Relaxed structures: P63/mmc Cd(10-10) on F-43m BeTe(110)

4 cells of Cd(10-10) on 3 of BeTe(110), with [0001] along [001]; the film is strained by +1.7% and +0.4% in the plane and −1.0% along its normal. The learned potential PET-MAD placed the film on the substrate, for up to three pairs of terminations. DFT then relaxed up to 6 Å on each side of the interface, with the rest of the substrate held and the rest of the film rigid, and the same atoms of each slab alone.

The interface (Be30Cd40Te30), relaxed in r2SCAN+rVV10:
100
Lattice="0 5.6448 0 -11.9745 0 0 0 0 44.8" pbc="T T F"
Te -11.969 1.301 6.841
Te -7.978 1.301 6.841
Te -3.986 1.301 6.841
Be -9.974 2.413 7.482
Be -5.982 2.413 7.482
Be -1.991 2.413 7.482
Be -11.972 0.013 8.922
Be -7.981 0.013 8.922
Be -3.989 0.013 8.922
Te -9.976 4.237 9.005
Te -5.985 4.237 9.005
Te -1.993 4.237 9.005
Te -11.973 1.399 10.969
Te -7.981 1.399 10.969
Te -3.99 1.399 10.969
Be -9.977 2.812 10.996
Be -5.985 2.812 10.996
Be -1.994 2.812 10.996
Be -7.983 0 12.966
Be -3.992 0 12.966
Be 0 0 12.966
Te -9.979 4.234 12.966
Te -5.987 4.234 12.966
Te -1.996 4.234 12.966
Te -7.983 1.411 14.962
Te -3.992 1.411 14.962
Te 0 1.411 14.962
Be -9.979 2.822 14.962
Be -5.987 2.822 14.962
Be -1.996 2.822 14.962
Be -7.983 0 16.957
Be -3.992 0 16.957
Be 0 0 16.957
Te -9.979 4.234 16.957
Te -5.987 4.234 16.957
Te -1.996 4.234 16.957
Te -7.983 1.411 18.953
Te -3.992 1.411 18.953
Te 0 1.411 18.953
Be -9.979 2.822 18.953
Be -5.987 2.822 18.953
Be -1.996 2.822 18.953
Te -9.982 4.243 20.913
Te -5.986 4.229 20.928
Te -2.003 4.23 20.926
Be -7.983 5.64 20.955
Be -3.995 5.636 20.96
Be -0.006 5.641 20.955
Be -9.983 2.824 22.863
Be -5.976 2.782 22.872
Be -2.021 2.783 22.868
Te -7.992 1.422 22.961
Te -3.998 1.363 23.004
Te -0.004 1.426 22.961
Te -6.034 4.183 24.843
Te -1.97 4.187 24.836
Te -9.989 4.272 24.806
Be -7.963 0.015 24.975
Be -0.036 0.012 24.964
Be -4.003 5.582 25.077
Cd -6.984 2.127 26.877
Cd -1.107 2.165 26.894
Cd -4.05 1.774 27.023
Cd -10.033 2.444 27.036
Cd -8.555 5.535 27.683
Cd -11.514 5.556 27.673
Cd -2.497 5.093 27.834
Cd -5.588 5.055 27.851
Cd -11.577 2.991 29.423
Cd -8.491 2.963 29.423
Cd -5.543 2.573 29.456
Cd -2.564 2.617 29.453
Cd -10.037 0.172 30.239
Cd -7.081 0.082 30.301
Cd -1.015 0.111 30.295
Cd -4.043 5.638 30.317
Cd -10.036 3.043 31.977
Cd -7.042 3.043 31.977
Cd -4.048 3.043 31.977
Cd -1.055 3.043 31.977
Cd -11.533 0.221 32.83
Cd -8.539 0.221 32.83
Cd -5.545 0.221 32.83
Cd -2.552 0.221 32.83
Cd -11.534 3.047 34.674
Cd -8.54 3.047 34.674
Cd -5.546 3.047 34.674
Cd -2.553 3.047 34.674
Cd -10.034 0.221 35.339
Cd -7.04 0.221 35.339
Cd -4.047 0.221 35.339
Cd -1.053 0.221 35.339
Cd -10.032 3.041 37.447
Cd -7.038 3.041 37.447
Cd -4.045 3.041 37.447
Cd -1.051 3.041 37.447
Cd -11.523 0.21 37.949
Cd -8.529 0.21 37.949
Cd -5.536 0.21 37.949
Cd -2.542 0.21 37.949

The strained slab of P63/mmc Cd(10-10) alone (Cd40), relaxed in r2SCAN+rVV10:
40
Lattice="0 5.6448 0 -11.9745 0 0 0 0 25.6" pbc="T T F"
Cd -10.046 3.8 7.415
Cd -7.051 3.803 7.426
Cd -4.059 3.828 7.434
Cd -1.066 3.815 7.42
Cd -11.54 0.823 7.748
Cd -8.551 0.814 7.74
Cd -5.56 0.819 7.729
Cd -2.559 0.827 7.738
Cd -5.556 3.01 9.871
Cd -2.56 3.038 9.872
Cd -11.543 3.078 9.875
Cd -8.551 3.05 9.873
Cd -10.045 0.2 10.488
Cd -7.051 0.172 10.485
Cd -4.06 0.166 10.484
Cd -1.067 0.193 10.487
Cd -10.046 2.913 12.332
Cd -7.053 2.913 12.332
Cd -4.059 2.913 12.332
Cd -1.065 2.913 12.332
Cd -11.543 0.091 13.184
Cd -8.549 0.091 13.184
Cd -5.556 0.091 13.184
Cd -2.562 0.091 13.184
Cd -11.544 2.917 15.028
Cd -8.55 2.917 15.028
Cd -5.557 2.917 15.028
Cd -2.563 2.917 15.028
Cd -10.044 0.09 15.693
Cd -7.051 0.09 15.693
Cd -4.057 0.09 15.693
Cd -1.064 0.09 15.693
Cd -10.042 2.91 17.801
Cd -7.049 2.91 17.801
Cd -4.055 2.91 17.801
Cd -1.061 2.91 17.801
Cd -11.533 0.08 18.304
Cd -8.54 0.08 18.304
Cd -5.546 0.08 18.304
Cd -2.552 0.08 18.304
